Relaxed surfaces of CsSb4Ta12W14 (P4/mmm)

Miller indices refer to the conventional cell with roughly a = 4.6 Å, c = 28.9 Å. A slab's termination, or an adsorbate's site, needn't be the most stable one. Unless it was free, the lattice is the bulk crystal's, which may come from another functional.

A (001) slab (2 Cs, 8 Sb, 24 Ta and 28 W atoms), relaxed in r2SCAN:
62
Lattice="6.4748 0 0 0 6.4748 0 0 0 45.7078" pbc="T T F"
Cs 0 0 8.524
Sb 1.63 1.63 11.428
Sb 4.844 1.63 11.428
Sb 1.63 4.844 11.428
Sb 4.844 4.844 11.428
Ta 0 0 13.317
Ta 3.237 0 13.321
Ta 0 3.237 13.321
Ta 3.237 3.237 13.317
W 1.618 1.618 14.829
W 4.857 1.618 14.829
W 1.618 4.857 14.829
W 4.857 4.857 14.829
Ta 0 0 16.439
Ta 3.237 0 16.438
Ta 0 3.237 16.438
Ta 3.237 3.237 16.439
W 1.619 1.619 18.098
W 4.856 1.619 18.098
W 1.619 4.856 18.098
W 4.856 4.856 18.098
W 0 0 19.6
W 3.237 0 19.599
W 0 3.237 19.599
W 3.237 3.237 19.599
Ta 1.619 1.619 21.26
Ta 4.856 1.619 21.26
Ta 1.619 4.856 21.26
Ta 4.856 4.856 21.26
W 0 0 22.854
W 3.237 0 22.854
W 0 3.237 22.854
W 3.237 3.237 22.854
Ta 1.618 1.618 24.448
Ta 4.856 1.618 24.448
Ta 1.618 4.856 24.448
Ta 4.856 4.856 24.448
W 0 0 26.109
W 3.237 0 26.109
W 0 3.237 26.109
W 3.237 3.237 26.108
W 1.619 1.619 27.61
W 4.856 1.619 27.61
W 1.619 4.856 27.61
W 4.856 4.856 27.61
Ta 0 0 29.269
Ta 3.237 0 29.27
Ta 0 3.237 29.27
Ta 3.237 3.237 29.269
W 1.619 1.619 30.878
W 4.856 1.619 30.878
W 1.619 4.856 30.878
W 4.856 4.856 30.878
Ta 0 0 32.391
Ta 3.237 0 32.386
Ta 0 3.237 32.386
Ta 3.237 3.237 32.391
Sb 1.607 1.607 34.28
Sb 4.868 1.607 34.28
Sb 1.607 4.868 34.28
Sb 4.868 4.868 34.28
Cs 3.237 3.237 37.184

A (100) slab (3 Cs, 12 Sb, 36 Ta and 42 W atoms), relaxed in r2SCAN with the first 31 atoms held:
93
Lattice="4.5784 0 0 0 29.3278 0 0 0 27.8259" pbc="T T F"
Cs 0 0 12.768
Sb 2.289 3.231 12.768
Ta 0 5.125 12.768
W 2.289 6.638 12.768
Ta 0 8.246 12.768
W 2.289 9.907 12.768
W 0 11.408 12.768
Ta 2.289 13.069 12.768
W 0 14.664 12.768
Ta 2.289 16.259 12.768
W 0 17.92 12.768
W 2.289 19.421 12.768
Ta 0 21.082 12.768
W 2.289 22.69 12.768
Ta 0 24.203 12.768
Sb 2.289 26.096 12.768
Sb 0 3.231 15.058
Ta 2.289 5.13 15.058
W 0 6.638 15.058
Ta 2.289 8.245 15.058
W 0 9.907 15.058
W 2.289 11.408 15.058
Ta 0 13.069 15.058
W 2.289 14.664 15.058
Ta 0 16.259 15.058
W 2.289 17.92 15.058
W 0 19.421 15.058
Ta 2.289 21.082 15.058
W 0 22.69 15.058
Ta 2.289 24.197 15.058
Sb 0 26.096 15.058
Sb 2.289 4.221 7.132
Sb 2.289 25.107 7.132
Cs 0 0 7.847
Ta 0 5.375 8.153
W 2.289 6.859 8.199
W 0 14.664 8.25
W 2.289 22.468 8.199
Ta 0 23.953 8.153
Ta 0 8.374 8.268
W 2.289 10.021 8.331
W 0 11.448 8.328
Ta 2.289 13.102 8.26
Ta 2.289 16.226 8.26
W 0 17.88 8.328
W 2.289 19.306 8.331
Ta 0 20.954 8.268
Sb 0 3.354 10.226
Sb 0 25.974 10.226
Ta 2.289 5.138 10.316
Ta 2.289 24.189 10.316
W 0 6.696 10.468
Ta 2.289 8.304 10.512
W 0 9.935 10.52
W 2.289 11.451 10.514
Ta 0 13.086 10.501
W 2.289 14.664 10.492
Ta 0 16.242 10.501
W 2.289 17.877 10.514
W 0 19.393 10.52
Ta 2.289 21.023 10.512
W 0 22.632 10.468
Ta 0 8.321 17.311
W 2.289 9.945 17.306
W 0 11.46 17.311
Ta 2.289 13.09 17.322
W 0 14.664 17.334
Ta 2.289 16.238 17.322
W 0 17.868 17.311
W 2.289 19.383 17.306
Ta 0 21.007 17.311
W 2.289 6.711 17.363
W 2.289 22.617 17.363
Ta 0 5.16 17.506
Ta 0 24.168 17.506
Sb 2.289 3.405 17.626
Sb 2.289 25.923 17.626
Cs 0 0 17.996
W 0 10.044 19.5
W 2.289 11.465 19.501
W 2.289 17.863 19.501
W 0 19.283 19.5
W 0 6.907 19.62
Ta 2.289 8.408 19.564
Ta 0 13.108 19.57
W 2.289 14.664 19.579
Ta 0 16.22 19.57
Ta 2.289 20.92 19.564
W 0 22.421 19.62
Ta 2.289 5.422 19.699
Ta 2.289 23.906 19.699
Sb 0 4.333 20.757
Sb 0 24.995 20.757

A (101) slab (3 Cs, 12 Sb, 36 Ta and 42 W atoms), relaxed in r2SCAN with the first 45 atoms held:
93
Lattice="4.5784 0 0 0 29.683 0 0 0 31.2156" pbc="T T F"
Ta 2.289 15.358 12.461
Sb 0 2.133 12.714
W 0 16.999 12.717
W 2.289 18.482 12.949
Ta 2.289 4.01 13.006
W 0 5.499 13.239
Ta 0 20.123 13.205
Ta 2.289 7.087 13.487
W 2.289 21.712 13.453
W 0 8.729 13.743
Ta 0 23.207 13.687
W 2.289 10.212 13.975
Sb 2.289 25.078 13.979
Ta 0 11.853 14.231
W 2.289 13.429 14.477
Cs 0 28.271 14.477
Ta 0 15.005 14.723
Sb 2.289 1.78 14.975
W 2.289 16.646 14.979
W 0 18.129 15.211
Ta 0 3.651 15.267
W 2.289 5.146 15.501
Ta 2.289 19.771 15.467
Ta 0 6.735 15.749
W 0 21.359 15.715
Ta 2.289 22.848 15.947
W 2.289 8.376 16.005
W 0 9.859 16.237
Sb 0 24.725 16.24
Ta 2.289 11.5 16.493
W 0 13.076 16.739
Ta 2.289 14.652 16.985
Sb 0 1.427 17.237
W 0 16.293 17.241
Ta 2.289 3.304 17.53
W 2.289 17.776 17.472
Ta 0 19.417 17.729
W 0 4.793 17.763
Ta 2.289 6.381 18.01
W 2.289 21.006 17.977
Ta 0 22.501 18.21
W 0 8.023 18.267
W 2.289 9.506 18.498
Sb 2.289 24.372 18.502
Ta 0 11.147 18.754
Sb 0 4.138 7.22
Cs 0 0.525 8.43
Ta 2.289 5.048 8.456
W 0 6.498 8.759
Ta 2.289 7.969 9.062
W 0 9.577 9.378
W 2.289 10.98 9.597
Ta 0 12.623 9.782
W 2.289 14.164 10.01
Sb 2.289 2.765 10.244
Ta 0 15.714 10.261
Ta 0 4.459 10.577
W 2.289 17.355 10.569
Sb 0 24.74 10.686
W 0 18.775 10.794
W 2.289 5.946 10.968
Ta 2.289 20.437 11.01
W 0 21.959 11.22
Ta 0 7.525 11.271
W 2.289 9.129 11.53
Ta 2.289 23.461 11.499
W 0 10.626 11.757
Ta 2.289 12.244 11.996
W 0 13.805 12.226
W 2.289 12.701 18.99
Ta 0 14.261 19.219
W 2.289 15.878 19.457
Ta 0 3.042 19.71
W 0 17.375 19.687
Cs 0 27.857 19.666
Ta 2.289 18.983 19.942
W 2.289 4.532 19.999
Ta 0 6.062 20.206
W 0 20.567 20.254
W 2.289 7.727 20.419
Sb 2.289 1.723 20.488
W 0 9.149 20.645
Ta 2.289 22.064 20.627
Ta 2.289 10.792 20.954
Sb 0 23.733 21.037
W 0 12.339 21.205
Ta 2.289 13.884 21.432
W 0 15.526 21.619
W 2.289 16.926 21.837
Ta 0 18.532 22.157
W 2.289 20 22.444
Ta 0 21.448 22.781
Sb 2.289 22.314 24.023

A (101) slab (5 Cs, 20 Sb, 60 Ta and 70 W atoms), relaxed in r2SCAN with the first 45 atoms held:
155
Lattice="4.5784 0 0 0 29.683 0 0 0 40.2628" pbc="T T F"
Ta 2.289 14.652 16.985
Sb 0 1.427 17.237
W 0 16.293 17.241
Ta 2.289 3.304 17.53
W 2.289 17.776 17.472
Ta 0 19.417 17.729
W 0 4.793 17.763
Ta 2.289 6.381 18.01
W 2.289 21.006 17.977
Ta 0 22.501 18.21
W 0 8.023 18.267
W 2.289 9.506 18.498
Sb 2.289 24.372 18.502
Ta 0 11.147 18.754
W 2.289 12.723 19
Cs 0 27.564 19
Ta 0 14.299 19.247
Sb 2.289 1.074 19.499
W 2.289 15.94 19.503
W 0 17.423 19.734
Ta 0 2.945 19.791
W 2.289 4.44 20.024
Ta 2.289 19.065 19.99
W 0 20.653 20.238
Ta 0 6.029 20.272
W 2.289 7.67 20.529
Ta 2.289 22.142 20.471
W 0 9.153 20.76
Sb 0 24.019 20.764
Ta 2.289 10.794 21.016
W 0 12.37 21.262
Ta 2.289 13.946 21.508
Sb 0 0.721 21.761
W 0 15.587 21.764
W 2.289 17.07 21.996
Ta 2.289 2.597 22.054
W 0 4.087 22.286
Ta 0 18.711 22.252
Ta 2.289 5.675 22.534
W 2.289 20.3 22.5
Ta 0 21.795 22.734
W 0 7.317 22.79
W 2.289 8.8 23.022
Sb 2.289 23.666 23.026
Ta 0 10.441 23.278
Sb 0 4.405 6.982
Cs 0 0.797 7.991
Ta 2.289 5.214 8.288
W 0 6.635 8.681
Ta 2.289 8.072 9.051
W 0 9.631 9.415
W 2.289 11.024 9.655
Ta 0 12.618 9.841
Sb 2.289 2.876 9.98
W 2.289 14.138 10.067
Sb 0 24.42 10.238
Ta 0 15.662 10.31
Ta 0 4.559 10.389
W 2.289 17.244 10.618
W 0 18.647 10.821
W 2.289 6.01 10.874
Ta 2.289 20.252 10.971
W 0 21.737 11.088
Ta 2.289 23.211 11.165
Ta 0 7.561 11.267
W 2.289 9.142 11.576
W 0 10.633 11.825
Ta 2.289 12.231 12.074
W 0 13.782 12.294
Sb 0 2.315 12.464
Ta 2.289 15.331 12.545
Ta 2.289 4.034 12.804
W 0 16.933 12.795
W 2.289 18.432 13.018
W 0 5.495 13.145
Ta 0 20.035 13.229
W 2.289 21.639 13.36
Ta 0 23.178 13.38
Ta 2.289 7.078 13.493
Sb 2.289 24.918 13.482
W 0 8.718 13.791
W 2.289 10.209 14.044
Cs 0 28.222 14.03
Ta 0 11.85 14.31
W 2.289 13.42 14.536
Ta 0 14.989 14.781
Sb 2.289 1.841 14.879
W 2.289 16.635 15.025
Ta 0 3.645 15.193
W 0 18.131 15.248
W 2.289 5.11 15.45
Ta 2.289 19.785 15.488
Ta 0 6.703 15.743
W 0 21.396 15.671
Ta 2.289 22.891 15.835
W 2.289 8.348 16.021
Sb 0 24.631 16.054
W 0 9.839 16.265
Ta 2.289 11.489 16.527
W 0 13.071 16.769
W 2.289 12.021 23.494
Ta 0 13.603 23.736
Cs 0 26.937 23.807
W 2.289 15.254 23.999
Sb 2.289 0.466 24.197
W 0 16.745 24.243
Ta 0 2.199 24.422
Ta 2.289 18.392 24.522
W 2.289 3.694 24.59
Ta 0 5.305 24.775
W 0 19.984 24.813
W 2.289 6.958 25.015
Ta 2.289 21.446 25.075
W 0 8.454 25.238
Sb 0 23.247 25.403
Ta 2.289 10.101 25.482
W 0 11.67 25.727
Ta 2.289 13.241 25.953
W 0 14.884 26.219
W 2.289 16.375 26.473
Sb 0 0.141 26.757
Ta 0 18.018 26.774
Ta 2.289 1.898 26.873
W 0 3.444 26.897
Ta 2.289 5.046 27.033
W 2.289 19.597 27.119
W 0 6.652 27.245
W 2.289 8.151 27.468
Ta 0 21.063 27.46
Ta 0 9.754 27.719
Sb 2.289 22.771 27.809
W 2.289 11.306 27.969
Ta 0 12.857 28.189
W 2.289 14.458 28.437
W 0 15.949 28.691
Cs 0 25.896 28.8
Ta 2.289 17.535 28.996
Ta 0 1.852 29.07
W 2.289 3.327 29.168
Ta 0 4.82 29.288
W 2.289 6.431 29.437
W 0 19.092 29.396
W 0 7.835 29.643
Ta 2.289 9.424 29.95
Ta 2.289 20.554 29.865
Sb 2.289 0.617 29.969
W 0 10.947 30.194
Ta 2.289 12.471 30.42
Sb 0 22.202 30.36
W 0 14.067 30.608
W 2.289 15.455 30.848
Ta 0 17.014 31.217
W 2.289 18.451 31.569
Ta 0 19.865 31.997
Sb 2.289 20.666 33.279

A (201) slab (5 Cs, 20 Sb, 60 Ta and 70 W atoms), relaxed in r2SCAN with the first 56 atoms held:
155
Lattice="4.5784 0 0 0 58.834 0 0 0 27.5397" pbc="T T F"
W 2.289 19.006 11.732
W 0 48.423 11.732
Ta 0 20.662 11.861
Ta 2.289 50.079 11.861
W 2.289 22.265 11.986
W 0 51.682 11.986
Ta 0 23.773 12.104
Ta 2.289 53.185 12.104
Sb 2.289 25.661 12.252
Sb 0 55.078 12.252
Cs 0 28.883 12.503
Sb 0 2.687 12.754
Sb 2.289 32.104 12.754
Ta 2.289 4.581 12.902
Ta 0 33.992 12.902
W 0 6.083 13.02
W 2.289 35.5 13.02
Ta 2.289 7.686 13.145
Ta 0 37.104 13.145
W 0 9.342 13.274
W 2.289 38.759 13.274
W 2.289 10.839 13.391
W 0 40.256 13.391
Ta 0 12.495 13.52
Ta 2.289 41.912 13.52
W 2.289 14.085 13.644
W 0 43.502 13.644
Ta 0 15.675 13.768
Ta 2.289 45.092 13.768
W 2.289 17.331 13.898
W 0 46.748 13.897
W 0 18.828 14.014
W 2.289 48.245 14.014
Ta 2.289 20.484 14.144
Ta 0 49.9 14.144
W 0 22.087 14.269
W 2.289 51.504 14.269
Ta 2.289 23.59 14.386
Ta 0 53.012 14.386
Sb 0 25.483 14.534
Sb 2.289 54.9 14.534
Cs 0 58.121 14.785
Sb 2.289 2.509 15.037
Sb 0 31.926 15.037
Ta 0 4.397 15.184
Ta 2.289 33.819 15.184
W 2.289 5.905 15.302
W 0 35.322 15.302
Ta 0 7.508 15.427
Ta 2.289 36.925 15.427
W 2.289 9.164 15.556
W 0 38.581 15.556
W 0 10.661 15.673
W 2.289 40.078 15.673
Ta 2.289 12.316 15.802
Ta 0 41.733 15.802
Sb 2.289 33.755 7.066
Sb 0 4.23 7.16
Ta 0 34.698 8.25
Ta 2.289 5.222 8.308
W 0 6.707 8.494
W 2.289 36.167 8.485
Ta 2.289 8.202 8.673
Ta 0 37.651 8.663
W 0 9.842 8.86
W 2.289 39.279 8.858
W 2.289 11.26 8.97
Ta 0 12.914 9.029
Sb 0 25.048 9.001
W 0 40.693 8.971
Ta 2.289 42.341 9.028
Sb 2.289 54.538 9.046
W 2.289 14.471 9.139
W 0 43.897 9.139
Ta 0 16.03 9.271
Ta 2.289 45.455 9.272
W 2.289 17.683 9.453
W 0 47.107 9.453
W 0 19.112 9.567
Ta 2.289 20.791 9.648
W 2.289 48.542 9.571
Ta 0 50.221 9.65
W 0 22.321 9.747
W 2.289 51.765 9.74
Cs 0 58.188 9.714
Ta 2.289 23.851 9.904
Ta 0 53.276 9.912
Sb 2.289 3.03 10.215
Sb 0 32.56 10.172
Ta 2.289 34.241 10.444
Ta 0 4.797 10.452
W 2.289 6.335 10.727
W 0 35.758 10.71
Ta 0 7.936 10.903
Ta 2.289 37.363 10.904
W 2.289 9.56 11.037
W 0 38.985 11.037
W 0 11.073 11.149
W 2.289 40.498 11.151
Ta 2.289 12.707 11.266
Ta 0 42.13 11.268
W 0 14.283 11.378
W 2.289 43.704 11.379
Ta 2.289 15.861 11.503
Ta 0 45.282 11.502
W 0 17.499 11.635
W 2.289 46.919 11.633
W 0 13.887 15.915
W 2.289 43.302 15.915
Ta 2.289 15.464 16.025
Ta 0 44.879 16.024
W 0 17.098 16.141
W 2.289 46.512 16.14
W 0 48.027 16.247
W 2.289 18.611 16.252
Ta 0 20.235 16.385
Ta 2.289 49.647 16.385
W 2.289 21.836 16.561
W 0 51.25 16.566
Ta 0 23.373 16.837
Ta 2.289 52.766 16.877
Sb 0 54.508 17.043
Sb 2.289 25.14 17.072
Ta 2.289 4.315 17.384
Ta 0 33.728 17.378
W 0 5.836 17.545
W 2.289 35.24 17.549
Ta 2.289 7.371 17.637
Cs 0 28.789 17.55
Ta 0 36.781 17.638
W 0 9.049 17.728
W 2.289 38.459 17.727
W 2.289 10.482 17.843
W 0 39.895 17.843
Ta 0 12.138 18.028
Ta 2.289 41.548 18.028
W 2.289 13.702 18.158
Sb 2.289 32.464 18.238
W 0 43.112 18.158
Sb 0 3.095 18.28
Ta 0 15.259 18.262
W 2.289 16.912 18.319
Ta 2.289 44.669 18.262
W 0 46.322 18.314
W 0 18.33 18.429
W 2.289 47.742 18.425
Ta 2.289 19.971 18.615
Ta 0 49.376 18.61
W 0 21.465 18.795
W 2.289 50.867 18.819
Ta 2.289 22.95 18.982
Ta 0 52.325 18.996
Sb 0 23.942 20.129
Sb 2.289 53.312 20.215
Cs 0 56.3 20.266

A (201) slab (5 Cs, 20 Sb, 60 Ta and 70 W atoms), relaxed in r2SCAN with the first 56 atoms held:
155
Lattice="4.5784 0 0 0 58.834 0 0 0 27.7912" pbc="T T F"
Ta 0 20.662 11.861
Ta 2.289 50.079 11.861
W 2.289 22.265 11.986
W 0 51.682 11.986
Ta 0 23.773 12.104
Ta 2.289 53.185 12.104
Sb 2.289 25.661 12.252
Sb 0 55.078 12.252
Cs 0 28.883 12.503
Sb 0 2.687 12.754
Sb 2.289 32.104 12.754
Ta 2.289 4.581 12.902
Ta 0 33.992 12.902
W 0 6.083 13.02
W 2.289 35.5 13.02
Ta 2.289 7.686 13.145
Ta 0 37.104 13.145
W 0 9.342 13.274
W 2.289 38.759 13.274
W 2.289 10.839 13.391
W 0 40.256 13.391
Ta 0 12.495 13.52
Ta 2.289 41.912 13.52
W 2.289 14.085 13.644
W 0 43.502 13.644
Ta 0 15.675 13.768
Ta 2.289 45.092 13.768
W 2.289 17.331 13.898
W 0 46.748 13.897
W 0 18.828 14.014
W 2.289 48.245 14.014
Ta 2.289 20.484 14.144
Ta 0 49.9 14.144
W 0 22.087 14.269
W 2.289 51.504 14.269
Ta 2.289 23.59 14.386
Ta 0 53.012 14.386
Sb 0 25.483 14.534
Sb 2.289 54.9 14.534
Cs 0 58.121 14.785
Sb 2.289 2.509 15.037
Sb 0 31.926 15.037
Ta 0 4.397 15.184
Ta 2.289 33.819 15.184
W 2.289 5.905 15.302
W 0 35.322 15.302
Ta 0 7.508 15.427
Ta 2.289 36.925 15.427
W 2.289 9.164 15.556
W 0 38.581 15.556
W 0 10.661 15.673
W 2.289 40.078 15.673
Ta 2.289 12.316 15.802
Ta 0 41.733 15.802
W 0 13.907 15.926
W 2.289 43.324 15.926
Sb 0 4.228 7.168
Ta 2.289 5.223 8.316
Ta 0 34.809 8.287
W 0 6.708 8.496
W 2.289 36.191 8.529
Ta 2.289 8.207 8.671
Ta 0 37.682 8.661
W 2.289 39.315 8.833
W 0 9.843 8.861
W 2.289 11.263 8.972
Ta 0 12.918 9.031
Sb 0 25.048 9.001
W 0 40.722 8.973
Ta 2.289 42.355 9.024
Sb 2.289 54.536 9.046
W 2.289 14.476 9.141
W 0 43.911 9.136
Ta 0 16.034 9.274
Ta 2.289 45.47 9.276
W 2.289 17.688 9.468
W 0 47.112 9.468
W 0 19.114 9.577
W 2.289 48.546 9.578
Ta 2.289 20.791 9.655
W 0 22.321 9.749
Ta 0 50.22 9.656
W 2.289 51.765 9.742
Cs 0 58.222 9.73
Ta 2.289 23.851 9.904
Ta 0 53.276 9.911
Sb 0 32.657 10.13
Sb 2.289 3.024 10.21
Ta 0 4.795 10.456
Ta 2.289 34.259 10.456
W 2.289 6.334 10.732
W 0 35.771 10.705
Ta 0 7.94 10.901
Ta 2.289 37.366 10.889
W 2.289 9.56 11.038
W 0 38.995 11.028
W 0 11.073 11.148
W 2.289 40.503 11.143
Ta 2.289 12.707 11.268
Ta 0 42.14 11.27
W 0 14.285 11.379
W 2.289 43.711 11.377
Ta 2.289 15.863 11.507
Ta 0 45.286 11.509
W 0 17.501 11.642
W 2.289 46.925 11.643
W 2.289 19.015 11.76
W 0 48.438 11.762
Ta 2.289 15.468 16.027
Ta 0 44.888 16.028
W 0 17.103 16.142
W 2.289 46.52 16.143
W 0 48.035 16.249
W 2.289 18.614 16.253
Ta 0 20.238 16.385
Ta 2.289 49.656 16.388
W 2.289 21.838 16.561
W 0 51.258 16.565
Ta 0 23.376 16.837
Ta 2.289 52.776 16.87
Sb 0 54.519 17.03
Sb 2.289 25.144 17.071
Ta 2.289 4.38 17.45
Ta 0 33.725 17.377
W 0 5.832 17.548
Cs 0 28.753 17.542
W 2.289 35.236 17.548
Ta 2.289 7.366 17.631
Ta 0 36.781 17.637
W 0 9.054 17.728
W 2.289 38.457 17.728
Sb 0 2.524 17.786
W 2.289 10.492 17.834
W 0 39.896 17.84
Ta 0 12.144 18.029
Ta 2.289 41.556 18.026
W 2.289 13.707 18.162
Sb 2.289 32.46 18.231
W 0 43.117 18.158
Ta 0 15.27 18.269
W 2.289 16.917 18.322
Ta 2.289 44.68 18.27
W 0 46.338 18.317
W 0 18.336 18.43
W 2.289 47.758 18.427
Ta 2.289 19.975 18.616
Ta 0 49.394 18.614
W 0 21.468 18.795
W 2.289 50.889 18.819
Ta 2.289 22.954 18.981
Ta 0 52.35 18.99
Sb 2.289 3.173 19.832
Sb 0 23.947 20.126
Sb 2.289 53.372 20.173
Cs 0 56.474 20.174

A (102) slab (3 Cs, 12 Sb, 36 Ta and 42 W atoms), relaxed in r2SCAN with the first 64 atoms held:
93
Lattice="4.5784 0 0 0 30.724 0 0 0 34.1202" pbc="T T F"
Sb 0 1.038 12.56
W 2.289 16.423 12.568
W 0 9.525 12.812
W 0 17.856 13.015
Ta 2.289 2.851 13.126
Ta 2.289 11.11 13.307
Ta 2.289 19.442 13.51
W 0 4.29 13.576
W 0 12.633 13.782
Cs 0 27.995 13.782
W 0 20.976 13.989
Ta 2.289 5.824 14.055
Ta 2.289 14.156 14.258
Ta 2.289 22.415 14.438
W 0 7.41 14.55
Sb 2.289 0.356 14.745
W 0 15.741 14.753
W 2.289 8.843 14.997
Sb 0 24.228 15.004
W 2.289 17.174 15.2
Ta 0 2.163 15.31
Ta 0 10.428 15.492
Ta 0 18.759 15.695
W 2.289 3.607 15.761
W 2.289 11.951 15.968
Ta 0 5.142 16.24
W 2.289 20.294 16.174
Ta 0 13.474 16.443
Ta 0 21.739 16.625
W 2.289 6.728 16.735
W 2.289 15.059 16.938
Sb 0 30.397 16.931
W 0 8.161 17.182
Sb 2.289 23.546 17.19
W 0 16.492 17.385
Ta 2.289 1.486 17.497
Ta 2.289 9.746 17.677
W 0 2.925 17.946
Ta 2.289 18.078 17.88
W 0 11.269 18.153
Cs 0 26.631 18.153
Ta 2.289 4.459 18.425
W 0 19.612 18.36
Ta 2.289 12.791 18.628
Ta 2.289 21.051 18.809
W 0 6.045 18.92
W 0 14.376 19.123
Sb 2.289 29.715 19.116
W 2.289 7.478 19.367
Sb 0 22.864 19.375
W 2.289 15.809 19.57
Ta 0 0.798 19.68
Ta 0 9.063 19.862
W 2.289 2.243 20.131
Ta 0 17.395 20.065
W 2.289 10.586 20.338
W 2.289 18.93 20.545
Ta 0 3.778 20.61
Ta 0 12.109 20.813
Ta 0 20.374 20.996
W 2.289 5.363 21.105
W 2.289 13.694 21.308
W 0 6.796 21.553
Sb 2.289 22.181 21.56
Sb 0 3.903 7.344
Cs 0 0.318 7.876
Ta 2.289 4.528 8.761
W 0 5.913 9.281
Ta 2.289 7.322 9.794
Sb 2.289 2.003 10.187
W 0 8.864 10.321
Ta 0 3.636 10.786
W 2.289 10.228 10.756
Ta 0 11.829 11.188
W 2.289 5.05 11.386
W 2.289 13.333 11.645
Ta 0 6.561 11.917
Ta 0 14.836 12.131
W 2.289 8.105 12.402
W 0 15.111 21.722
Ta 2.289 8.384 21.99
Ta 2.289 16.658 22.203
W 0 9.882 22.474
W 0 18.167 22.755
Ta 2.289 11.391 22.931
Ta 2.289 19.587 23.332
W 0 12.989 23.365
W 2.289 14.35 23.803
Sb 0 21.099 23.955
Ta 0 15.887 24.339
W 2.289 17.29 24.835
Ta 0 18.65 25.416
Sb 2.289 19.261 26.806
